Relaxed structures: amorphous La66Mg18Hf11Zr5 oxide

A learned potential made each cell by melting and quenching, and DFT then relaxed it at 0 K.

A cell of the glass, with its volume free (Hf4La26Mg7O58Zr2), relaxed in r2SCAN+rVV10:
97
Lattice="11.4787 0 0 0 11.4787 0 0 0 11.4787" pbc="T T T"
O 8.464 7.586 0.094
La 11.349 8.007 0.277
O 10.418 10.098 0.262
La 3.804 4.663 0.397
O 5.719 8.323 0.38
La 4.864 1.089 0.535
La 0.936 1.427 0.808
Zr 6.764 6.554 0.786
Mg 9.223 0.275 0.854
O 5.604 3.249 0.877
Mg 7.565 9.174 1.096
La 3.411 9.045 1.193
O 7.946 5.008 1.518
O 8.528 2.095 1.636
La 10.3 5.109 1.701
O 2.8 2.198 1.891
O 0.195 3.264 2.012
O 1.919 5.402 1.993
O 1.232 8.858 2.028
O 5.199 5.824 2.058
O 10.871 0.555 2.151
O 8.417 10.478 2.219
O 3.784 10.806 2.68
O 5.695 1.304 2.8
O 10.559 7.285 2.752
O 7.035 7.725 2.755
La 6.357 3.6 3.038
La 10.699 10.007 3.096
Hf 1.943 3.723 3.155
O 3.68 7.91 3.414
Mg 3.86 1.358 3.47
La 10.046 2.268 3.656
La 1.399 7.185 3.747
La 7.334 0.159 3.848
Hf 5.505 6.981 3.776
O 3.896 3.429 3.9
O 10.005 4.714 4.065
La 8.78 6.731 4.415
O 0.916 2.536 4.525
O 7.709 2.371 4.662
O 1.816 5.076 4.71
O 6.533 5.472 4.672
La 3.806 9.893 4.804
O 9.861 0.128 4.854
O 1.049 10.007 4.917
O 3.522 0.787 5.339
O 5.512 8.132 5.438
O 8.984 8.818 5.361
O 5.98 10.858 5.573
La 1.295 0.825 6.01
La 11.354 4.735 6.066
O 0.363 7.209 6.066
La 3.52 4.084 6.153
O 10.008 2.806 6.473
La 10.933 9.255 6.53
Mg 9.417 0.877 6.574
La 7.732 3.762 6.58
O 9.044 5.787 6.658
La 7.082 9.157 6.862
La 5.327 0.998 7.133
O 5.465 3.405 7.159
O 3.447 6.104 7.243
O 1.852 2.834 7.479
O 7.83 1.318 7.629
O 11.062 0.519 7.667
O 1.48 9.591 7.946
O 3.288 0.435 8.208
La 1.732 7.182 8.322
O 0.057 5.178 8.403
O 8.918 10.194 8.361
O 6.103 10.663 8.507
La 10.457 2.609 8.801
La 5.151 6.438 8.773
O 7.19 7.731 8.819
La 9.404 6.149 8.988
O 4.148 8.52 8.976
O 8.6 3.962 9.081
Hf 2.366 1.962 9.239
O 10.532 8.21 9.314
Zr 2.928 10.151 9.349
Hf 7.727 0.174 9.36
La 11.102 10.564 9.583
Mg 8.552 8.797 9.923
O 2.65 5.776 10.113
O 1.615 0.314 10.2
Mg 0.903 4.855 10.169
Mg 5.724 9.438 10.151
O 9.435 1.019 10.343
O 0.818 2.91 10.294
O 6.511 1.422 10.364
O 3.673 2.633 10.467
O 1.763 8.965 10.592
O 5.954 5.481 10.747
O 7.509 10.214 10.851
O 4.201 10.54 10.934
O 10.887 5.71 11.048
La 7.613 3.239 11.202

A cell of the glass, with its volume free (Hf5La26Mg7O60Zr2), relaxed in r2SCAN+rVV10:
100
Lattice="11.4399 0 0 0 11.4399 0 0 0 11.4399" pbc="T T T"
La 5.159 6.094 0.032
La 7.596 11.309 0.095
O 0.721 3.931 0.242
O 2.655 6.434 0.226
O 1.877 0.981 0.431
O 10.704 11.056 0.414
O 7.332 7.063 0.548
O 11.231 7.216 0.45
O 6.712 4.403 0.837
O 9.481 4.489 0.778
O 1.737 9.307 0.804
O 5.501 0.686 0.898
O 4.006 3.387 0.944
O 8.87 1.895 0.975
Mg 11.142 5.405 1.091
Mg 8.092 5.572 1.678
La 3.81 10.78 1.936
La 10.679 8.926 2.05
La 5.81 2.708 2.051
La 2.061 3.215 2.06
O 8.536 10.266 2.119
Mg 9.937 0.416 2.182
La 2.529 7.22 2.33
O 11.321 1.916 2.356
O 4.894 7.011 2.401
Hf 9.742 3.227 2.466
O 9.126 7.162 2.571
La 7.045 8.384 2.591
O 11.234 4.677 2.964
O 3.365 1.333 3.109
O 5.698 10.181 3.158
O 8.421 4.513 3.416
O 8.851 1.723 3.641
O 2.83 5.175 3.604
O 2.873 9.45 3.621
O 10.822 10.703 3.631
O 0.45 7.854 3.921
La 1.256 0.484 4.193
O 5.66 3.577 4.248
La 4.956 5.802 4.496
La 10.015 6.185 4.467
La 8.261 11.192 4.775
O 6.606 7.875 4.974
Mg 2.013 8.335 5.023
O 9.236 8.885 5.151
Mg 11.051 9.54 5.311
La 4.849 9.714 5.266
La 4.182 2.002 5.351
O 1.518 2.473 5.362
La 7.874 3.215 5.363
O 6.229 0.768 5.466
O 3.601 7.416 5.588
La 1.561 4.732 5.689
O 3.126 11.316 5.666
O 10.085 3.915 6.016
O 0.087 11.281 6.287
O 8.454 6.04 6.538
Hf 7.987 8.091 6.547
O 8.858 1.159 6.626
O 3.82 4.578 6.594
O 11.339 6.373 6.566
O 1.13 8.907 6.623
La 11.092 2.019 7.12
O 7.417 10.005 7.237
O 6.643 3.7 7.3
O 4.373 1.64 7.681
O 4.494 9.483 7.664
La 2.282 10.825 7.718
O 0.733 4.133 7.784
La 6.748 1.021 7.906
Zr 10.073 5.01 7.852
O 6.554 7.524 7.912
O 9.666 8.323 7.927
Mg 6.983 5.598 7.969
La 4.035 7.192 7.952
Hf 0.228 7.761 8.038
Zr 4.71 3.64 8.261
La 9.734 10.625 8.635
O 10.029 3.292 9.01
O 1.982 7.19 8.969
Hf 6.127 9.307 9.039
O 5.226 5.443 9.087
O 8.413 5.446 9.241
O 0.313 0.575 9.258
O 10.973 6.225 9.257
O 3.171 3.323 9.501
O 0.291 9.227 9.606
O 8.622 0.926 9.712
O 5.958 2.626 9.713
O 5.904 11.168 9.71
La 1.624 4.894 9.828
O 2.872 10.811 9.916
O 8.032 9.417 10.05
O 5.049 8.123 10.165
La 7.976 3.455 10.45
La 9.101 7.323 10.445
La 4.043 1.377 10.51
Mg 1.424 7.845 10.856
La 10.93 1.992 10.982
Hf 1.144 10.77 10.955

A cell of the glass, with its volume free (Hf4La26Mg7O58Zr2), relaxed in r2SCAN+rVV10:
97
Lattice="11.4423 0 0 0 11.4423 0 0 0 11.4423" pbc="T T T"
La 8.847 3.868 0.085
Mg 2.245 5.21 0.103
La 7.902 0.539 0.612
La 11.333 11.337 0.554
La 1.805 8.06 0.792
La 5.343 4.118 0.886
O 3.957 6.379 0.863
O 10.058 1.755 1.087
Mg 7.717 9.054 1.064
O 10.801 7.829 1.221
O 6.19 10.401 1.225
O 1.708 1.509 1.252
O 7.176 2.611 1.415
La 3.796 0.025 1.62
O 1.204 5.694 1.585
O 9.2 10.197 1.595
O 9.567 5.04 1.99
O 1.211 10.033 2.047
La 0.221 3.11 2.148
O 6.86 7.677 2.089
O 3.752 8.982 2.487
O 4.632 2.45 2.564
Hf 11.058 6.262 2.615
Mg 8.021 6.194 2.719
O 6.463 4.928 3.008
La 4.617 6.803 3.22
La 10.443 9.279 3.279
Zr 6.66 2.487 3.417
O 0.98 7.728 3.477
O 7.022 0.56 3.769
O 9.522 7.061 3.869
Hf 2.306 9.336 3.858
La 6.529 9.596 3.897
O 0.204 4.832 3.962
O 2.97 11.322 3.997
O 11.255 1.717 4.149
Mg 3.841 3.245 4.226
O 3.654 5.135 4.415
O 8.194 3.092 4.575
O 8.669 9.7 4.765
O 0.639 10.308 4.819
Hf 1.379 0.802 4.915
O 3.254 8.019 5.005
O 5.535 2.867 5.142
O 6.072 7.326 5.078
La 8.927 0.604 5.372
O 2.624 2.33 5.428
La 1.744 6.117 5.384
La 6.594 5.074 5.517
La 10.117 4.011 5.552
O 5.295 10.12 5.687
La 4.965 0.86 6.346
La 9.401 7.85 6.351
O 0.375 7.914 6.464
O 8.668 5.523 6.724
Mg 0.496 9.946 6.727
O 1.065 0.677 6.916
O 9.65 2.169 6.894
O 0.556 4.382 6.901
O 7.258 0.712 7.014
La 4.689 8.303 6.955
Mg 1.636 2.728 7.069
O 10.011 10.411 7.285
O 2.837 6.501 7.482
O 2.28 9.32 7.642
O 6.026 4.893 7.691
O 7.531 8.292 7.676
O 5.013 2.296 8.208
La 7.411 2.796 8.267
Zr 1.323 7.633 8.43
La 10.563 0.895 8.631
O 10.796 7.097 8.618
La 7.554 10.361 8.647
O 5.045 10.678 8.633
La 3.986 4.83 8.781
O 2.027 3.117 8.873
La 7.372 6.348 9.049
La 11.268 4.736 9.195
O 5.105 7.102 9.314
La 2.718 10.65 9.422
O 9.579 3.01 9.489
Mg 5.224 0.995 9.614
O 7.12 1.084 9.929
O 1.722 6.262 9.991
O 0.999 0.735 10.082
O 0.906 8.98 10.098
O 9.561 10.895 10.27
O 9.318 5.868 10.426
O 6.732 4.387 10.473
La 10.017 8.186 10.496
O 7.582 8.532 10.623
Hf 2.141 2.34 10.754
O 3.778 1.032 10.873
O 3.513 3.867 10.991
O 0.707 3.712 11.264
La 5.202 8.217 11.339
O 3.407 9.634 11.316

A cell of the glass, with its volume free (Hf4La26Mg7O58Zr2), relaxed in r2SCAN+rVV10:
97
Lattice="11.3433 0 0 0 11.3433 0 0 0 11.3433" pbc="T T T"
Zr 8.427 11.052 0.006
O 0.186 2.722 0.165
La 9.086 3.341 0.214
O 3.801 9.682 0.363
O 2.189 5.038 0.465
La 6.032 5.436 0.472
La 2.862 2.626 0.567
Mg 6.954 8.557 0.74
O 8.886 9.109 0.991
Mg 5.41 10.98 0.988
O 10.022 0.29 1.232
La 0.092 9.603 1.175
O 7.243 0.54 1.583
O 4.632 3.74 1.577
O 7.467 3.97 1.741
La 0.351 5.244 1.906
O 4.592 6.682 1.894
O 7.387 6.965 1.987
O 1.639 8.277 2.17
O 5.731 9.35 2.179
O 10.118 3.651 2.411
La 11.334 1.72 2.596
O 4.298 0.663 2.667
La 6.147 2.365 2.735
Mg 8.893 8.051 2.746
O 10.216 6.678 2.796
O 2.073 2.897 2.893
La 3.331 9.649 2.902
Hf 5.932 7.634 3.267
La 3.668 5.173 3.41
O 10.291 9.421 3.447
O 1.634 0.045 3.595
La 8.577 4.944 3.686
La 8.611 10.899 3.65
O 1.439 5.711 4.014
Zr 3.104 1.492 4.148
O 4.148 7.911 4.19
O 7.475 8.731 4.208
O 10.275 0.967 4.528
O 4.441 3.018 4.533
O 6.266 5.971 4.532
O 7.464 2.925 4.579
La 0.071 7.658 4.668
O 10.27 4.138 5.346
O 9.232 6.67 5.411
O 3.689 0.141 5.712
O 1.778 2.064 5.799
La 0.636 11.195 5.856
La 1.358 4.438 5.96
Mg 3.659 7.537 5.992
O 8.265 11.183 6.015
O 3.548 5.512 6.129
La 5.806 4.131 6.237
O 2.03 8.837 6.213
La 9.002 2.262 6.285
La 7.335 7.563 6.326
La 5.983 10.997 6.481
O 0.28 6.414 6.734
O 10.566 9.283 6.816
O 4.901 8.849 6.865
Hf 9.832 5.404 6.957
O 7.999 4.47 7.12
O 6.519 1.797 7.265
Mg 3.291 10.012 7.293
O 10.365 0.7 7.573
La 3.235 1.826 7.692
Hf 9.239 10.354 7.733
O 5.923 6.299 7.766
O 7.427 9.45 7.874
O 10.863 3.925 7.972
La 1.01 8.111 8.27
O 1.813 11.217 8.277
O 4.617 3.629 8.368
O 9.008 6.671 8.359
Mg 4.085 5.57 8.478
O 4.55 11.253 8.5
Mg 7.392 5.494 8.811
O 2.187 6.142 8.849
La 5.575 8.486 9.205
O 3.093 8.995 9.192
La 6.202 2.048 9.496
O 2.011 2.507 9.497
La 0.066 1.026 9.726
O 9.728 10.199 9.747
La 0.8 4.565 9.795
O 7.205 4.087 10.147
O 8.47 1.375 10.189
O 4.595 6.496 10.194
Hf 3.183 10.824 10.192
O 7.17 7.26 10.546
La 9.466 7.436 10.517
O 0.466 8.01 10.717
O 6.648 10.141 10.885
O 4.414 0.999 10.996
O 10.253 5.34 11.126
O 1.511 11.286 11.237
La 2.824 7.327 11.321

A cell of the glass, with its volume free (Hf5La26Mg7O60Zr2), relaxed in r2SCAN+rVV10:
100
Lattice="11.545 0 0 0 11.545 0 0 0 11.545" pbc="T T T"
La 3.485 11.215 0.034
O 11.387 7.688 0.059
O 6.625 7.499 0.282
O 10.809 11.047 0.294
La 0.277 1.721 0.583
Hf 9.147 3.857 0.601
La 0.857 5.542 0.572
O 5.32 1.435 0.695
O 9.349 1.815 0.667
La 4.089 7.476 0.84
O 7.752 11.1 0.759
O 4.917 5.079 0.937
Mg 0.833 9.097 1.09
O 2.385 1.06 1.549
La 3.692 3.112 1.571
O 4.486 9.855 1.67
O 2.005 7.614 1.844
O 9.17 8.789 1.927
La 6.78 9.275 1.872
O 10.579 4.722 1.974
O 7.96 3.821 2.217
Mg 10.003 10.61 2.198
La 7.274 1.522 2.303
O 1.952 4.607 2.418
O 0.349 10.259 2.757
Mg 1.296 0.398 2.958
La 6.197 5.13 3.059
O 4.77 7.07 3.16
O 0.211 2.108 3.287
O 5.384 2.95 3.311
O 9.049 0.31 3.446
Zr 0.237 4.263 3.553
La 9.744 7.439 3.81
La 2.507 6.994 3.982
O 0.223 6.311 4.146
O 6.635 9.467 4.147
O 6.223 0.566 4.327
O 7.667 6.476 4.308
La 4.322 10.694 4.314
Mg 9.912 1.863 4.468
O 2.22 0.273 4.573
Mg 8.081 10.729 4.834
Mg 6.329 7.787 5.014
O 2.582 9.078 5.021
O 10.512 3.858 5.094
O 9.842 9.373 5.058
O 1.763 4.321 5.169
Hf 5.962 2.272 5.405
O 8.094 2.472 5.369
La 0.4 10.338 5.418
O 6.022 4.364 5.6
La 1.419 2.033 5.741
O 3.959 2.359 5.898
O 10.835 0.958 5.996
La 8.337 4.815 6.042
O 9.794 6.692 6.166
O 4.845 7.083 6.169
La 3.791 4.791 6.392
La 0.176 5.581 6.626
O 4.497 10.623 6.693
O 2.168 6.692 6.793
O 8.272 10.937 6.822
O 7.134 8.32 6.912
La 3.107 8.802 7.222
O 6.202 1.572 7.33
La 9.403 8.693 7.379
O 1.685 0.31 7.482
La 8.8 1.478 7.503
O 0.498 9.15 7.614
Hf 5.893 7.049 7.869
La 3.721 1.321 8.03
O 2.47 3.448 8.04
O 9.937 4.021 7.956
La 6.356 10.534 8.114
O 7.47 5.853 8.427
O 4.592 5.573 8.62
O 5.046 8.531 8.817
La 0.244 3.019 9.096
Mg 9.29 5.459 9.135
O 10.239 7.157 9.057
O 1.025 5.267 9.196
La 0.458 10.945 9.328
O 10.352 1.116 9.468
La 0.936 7.566 9.518
O 7.597 0.758 9.57
O 4.879 0.188 9.728
Hf 3.038 4.634 9.696
O 9.164 9.895 9.74
O 4.676 3.201 9.909
O 1.662 1.047 10.289
Zr 6.038 1.824 10.435
La 6.357 5.302 10.664
O 2.816 6.413 10.7
O 1.877 9.581 10.847
Hf 9.053 0.1 10.866
O 7.381 3.262 11.036
O 10.952 3.705 11.094
O 8.768 5.559 11.053
O 2.185 3.682 11.242
La 9.143 7.976 11.19

A cell of the glass, with its volume free (Hf4La26Mg8O59Zr2), relaxed in r2SCAN+rVV10:
99
Lattice="11.4149 0 0 0 11.4149 0 0 0 11.4149" pbc="T T T"
O 9.001 0.085 0.084
O 8.274 3.068 0.127
O 4.339 1.271 0.193
O 4.905 7.378 0.252
Hf 6.812 7.85 0.337
O 2.655 9.567 0.396
O 6.328 9.87 0.372
Mg 4.083 3.181 0.531
O 7.67 5.957 0.509
O 9.923 8.681 0.561
La 1.17 4.529 0.941
La 0.398 10.336 1.111
O 3.944 5.219 1.396
O 10.426 5.491 1.357
O 0.028 1.435 1.598
La 4.375 10.774 1.694
O 6.511 0.768 1.831
O 2.757 2.99 2
La 2.958 7.561 2.006
La 8.102 10.399 1.968
La 8.288 4.354 2.223
O 7.479 8.172 2.21
O 0.846 8.354 2.47
La 10.228 7.4 2.767
O 2.018 10.816 2.787
O 1.844 5.465 3.065
Mg 10.244 1.142 3.154
O 5.588 3.363 3.236
Zr 3.734 4.41 3.273
O 4.443 9 3.28
O 8.465 2.113 3.433
O 10.275 10.536 3.373
La 1.946 1.5 3.519
Hf 6.353 1.495 3.694
O 4.475 0.649 3.878
O 7.279 5.566 3.973
O 9.945 5.003 4.105
La 6.202 7.661 4.211
O 6.935 10.788 4.222
O 11.289 2.123 4.512
O 4.426 5.963 4.485
O 8.71 7.841 4.63
La 1.096 9.56 4.58
O 2.842 3.392 4.851
Mg 5.063 10.398 4.901
La 0.672 4.759 5.042
O 0.122 7.354 5.004
Mg 9.429 2.7 5.107
Hf 8.745 5.98 5.44
La 8.867 10.026 5.525
O 6.114 2.115 5.674
La 6.01 4.402 5.727
O 2.206 11.326 5.868
O 9.195 0.948 6.077
O 8.358 3.992 6.124
O 4.685 8.681 6.118
La 3.822 1.662 6.544
O 6.969 6.464 6.54
O 10.976 9.704 6.537
La 3.599 6.704 6.764
O 5.173 11.114 6.78
La 0.012 0.943 7.016
O 11.275 3.396 6.955
Hf 0.068 7.684 7.048
Mg 3.289 9.986 6.964
O 1.321 5.943 7.077
O 9.798 6.425 7.119
O 1.977 8.509 7.075
La 7.271 1.134 7.449
O 4.232 4.274 7.432
O 8.051 9.168 7.509
Mg 8.091 7.163 8.093
O 1.906 1.837 8.157
La 9.363 3.839 8.241
La 1.568 4.098 8.546
La 5.87 9.439 8.515
O 9.81 1.289 8.809
O 4.718 1.57 8.757
O 7.129 3.019 8.849
Mg 5.189 3.418 8.903
O 3.53 10.111 8.909
O 3.822 6.941 9.078
O 11.114 8.01 9.08
O 8.391 5.58 9.298
O 7.194 11.12 9.266
La 9.429 10.05 9.634
La 1.991 8.565 9.797
La 2.866 0.652 9.928
O 7.711 8.118 9.935
O 11.163 4.201 10.092
O 0.496 10.908 10.207
Mg 7.31 4.523 10.537
O 2.766 3.933 10.592
O 5.373 4.248 10.662
La 9.926 6.545 10.715
Zr 3.969 5.805 10.76
La 6.702 1.222 10.945
La 10.315 1.921 11.001
O 2.048 6.565 11.305
